Relaxed structures from a DFT study of NH3 adsorbed on bare MgO(100)

They can include metastable forms and reference structures, such as a clean host or a free molecule. Learned potentials proposed many of the starting structures, and made any amorphous part.

A slab (H3Mg48NO48), relaxed in r2SCAN+rVV10 with the first 32 atoms held:
100
Lattice="11.8655 0 0 0 11.8655 0 0 0 21" pbc="T T F"
O 1.464 1.476 5
O 4.431 1.476 5
O 7.397 1.476 5
O 10.364 1.476 5
Mg 2.948 2.96 5.04
Mg 5.915 2.96 5.04
Mg 8.881 2.96 5.04
Mg 11.847 2.96 5.04
O 1.464 4.442 5
O 4.431 4.442 5
O 7.397 4.442 5
O 10.364 4.442 5
Mg 2.948 5.926 5.04
Mg 5.915 5.926 5.04
Mg 8.881 5.926 5.04
Mg 11.847 5.926 5.04
O 1.464 7.408 5
O 4.431 7.408 5
O 7.397 7.408 5
O 10.364 7.408 5
Mg 2.948 8.892 5.04
Mg 5.915 8.892 5.04
Mg 8.881 8.892 5.04
Mg 11.847 8.892 5.04
O 1.464 10.375 5
O 4.431 10.375 5
O 7.397 10.375 5
O 10.364 10.375 5
Mg 2.948 11.859 5.04
Mg 5.915 11.859 5.04
Mg 8.881 11.859 5.04
Mg 11.847 11.859 5.04
Mg 1.457 1.469 7.129
Mg 4.43 1.477 7.117
Mg 7.398 1.477 7.117
Mg 10.372 1.469 7.131
O 2.95 2.961 7.118
O 5.914 2.96 7.12
O 8.879 2.961 7.118
O 11.847 2.962 7.12
Mg 1.466 4.442 7.117
Mg 4.431 4.442 7.118
Mg 7.397 4.442 7.118
Mg 10.363 4.441 7.117
O 2.949 5.926 7.12
O 5.914 5.926 7.12
O 8.88 5.926 7.12
O 11.847 5.926 7.119
Mg 1.466 7.409 7.117
Mg 4.431 7.409 7.118
Mg 7.397 7.408 7.118
Mg 10.363 7.409 7.117
O 2.95 8.89 7.118
O 5.914 8.891 7.12
O 8.879 8.89 7.118
O 11.847 8.89 7.12
Mg 1.457 10.383 7.13
Mg 4.43 10.374 7.117
Mg 7.398 10.374 7.117
Mg 10.372 10.383 7.131
O 2.95 11.858 7.119
O 5.915 11.858 7.119
O 8.879 11.858 7.12
O 11.847 11.858 7.138
O 1.482 1.493 9.239
O 4.435 1.476 9.241
O 7.394 1.476 9.241
O 10.346 1.494 9.244
Mg 2.949 2.96 9.194
Mg 5.914 2.958 9.197
Mg 8.879 2.961 9.193
Mg 11.848 2.961 9.188
O 1.464 4.446 9.241
O 4.432 4.443 9.242
O 7.397 4.443 9.242
O 10.364 4.446 9.242
Mg 2.947 5.925 9.197
Mg 5.914 5.925 9.198
Mg 8.882 5.925 9.197
Mg 11.847 5.925 9.196
O 1.464 7.405 9.241
O 4.432 7.408 9.242
O 7.397 7.408 9.242
O 10.364 7.405 9.242
Mg 2.949 8.891 9.194
Mg 5.914 8.893 9.197
Mg 8.878 8.889 9.192
Mg 11.848 8.89 9.186
O 1.482 10.358 9.242
O 4.434 10.376 9.242
O 7.394 10.376 9.242
O 10.344 10.356 9.248
Mg 2.949 11.859 9.188
Mg 5.914 11.859 9.195
Mg 8.878 11.86 9.186
Mg 11.854 11.864 9.339
N 11.762 11.793 11.564
H 11.088 11.061 11.765
H 11.416 0.785 11.979
H 0.763 11.548 12.027

A slab (H3Mg48NO48), relaxed in r2SCAN+rVV10 with the first 32 atoms held:
100
Lattice="11.8655 0 0 0 11.8655 0 0 0 21" pbc="T T F"
O 1.464 1.476 5
O 4.431 1.476 5
O 7.397 1.476 5
O 10.364 1.476 5
Mg 2.948 2.96 5.04
Mg 5.915 2.96 5.04
Mg 8.881 2.96 5.04
Mg 11.847 2.96 5.04
O 1.464 4.442 5
O 4.431 4.442 5
O 7.397 4.442 5
O 10.364 4.442 5
Mg 2.948 5.926 5.04
Mg 5.915 5.926 5.04
Mg 8.881 5.926 5.04
Mg 11.847 5.926 5.04
O 1.464 7.408 5
O 4.431 7.408 5
O 7.397 7.408 5
O 10.364 7.408 5
Mg 2.948 8.892 5.04
Mg 5.915 8.892 5.04
Mg 8.881 8.892 5.04
Mg 11.847 8.892 5.04
O 1.464 10.375 5
O 4.431 10.375 5
O 7.397 10.375 5
O 10.364 10.375 5
Mg 2.948 11.859 5.04
Mg 5.915 11.859 5.04
Mg 8.881 11.859 5.04
Mg 11.847 11.859 5.04
Mg 1.472 1.484 7.131
Mg 4.424 1.484 7.13
Mg 7.397 1.475 7.117
Mg 10.364 1.475 7.117
O 2.948 2.959 7.138
O 5.917 2.959 7.12
O 8.881 2.959 7.119
O 11.845 2.959 7.12
Mg 1.472 4.435 7.13
Mg 4.424 4.435 7.13
Mg 7.397 4.444 7.117
Mg 10.364 4.444 7.117
O 2.948 5.928 7.119
O 5.916 5.928 7.118
O 8.881 5.926 7.12
O 11.845 5.927 7.118
Mg 1.464 7.408 7.117
Mg 4.432 7.408 7.117
Mg 7.397 7.409 7.118
Mg 10.364 7.409 7.118
O 2.948 8.892 7.118
O 5.915 8.892 7.12
O 8.881 8.892 7.12
O 11.846 8.892 7.12
Mg 1.464 10.376 7.117
Mg 4.432 10.376 7.117
Mg 7.397 10.375 7.118
Mg 10.364 10.375 7.118
O 2.948 11.857 7.12
O 5.916 11.857 7.118
O 8.881 11.858 7.12
O 11.845 11.857 7.118
O 1.445 1.457 9.248
O 4.449 1.458 9.244
O 7.401 1.476 9.242
O 10.36 1.476 9.242
Mg 5.916 2.961 9.188
Mg 8.88 2.959 9.196
Mg 11.845 2.961 9.186
O 7.401 4.442 9.241
O 10.36 4.442 9.241
O 1.447 4.46 9.242
O 4.448 4.46 9.24
Mg 2.949 5.927 9.188
Mg 5.915 5.927 9.194
Mg 8.88 5.925 9.197
Mg 11.846 5.927 9.194
O 1.465 7.412 9.242
O 4.431 7.413 9.241
O 7.398 7.409 9.242
O 10.363 7.409 9.242
Mg 2.948 8.892 9.195
Mg 5.913 8.892 9.197
Mg 8.88 8.892 9.198
Mg 11.848 8.892 9.197
O 1.465 10.371 9.242
O 4.431 10.371 9.241
O 7.398 10.375 9.242
O 10.363 10.374 9.242
Mg 2.949 11.856 9.186
Mg 5.916 11.857 9.193
Mg 8.88 11.859 9.197
Mg 11.844 11.856 9.192
Mg 2.952 2.966 9.339
N 2.894 2.869 11.565
H 2.139 2.225 11.779
H 3.745 2.48 11.955
H 2.701 3.741 12.043
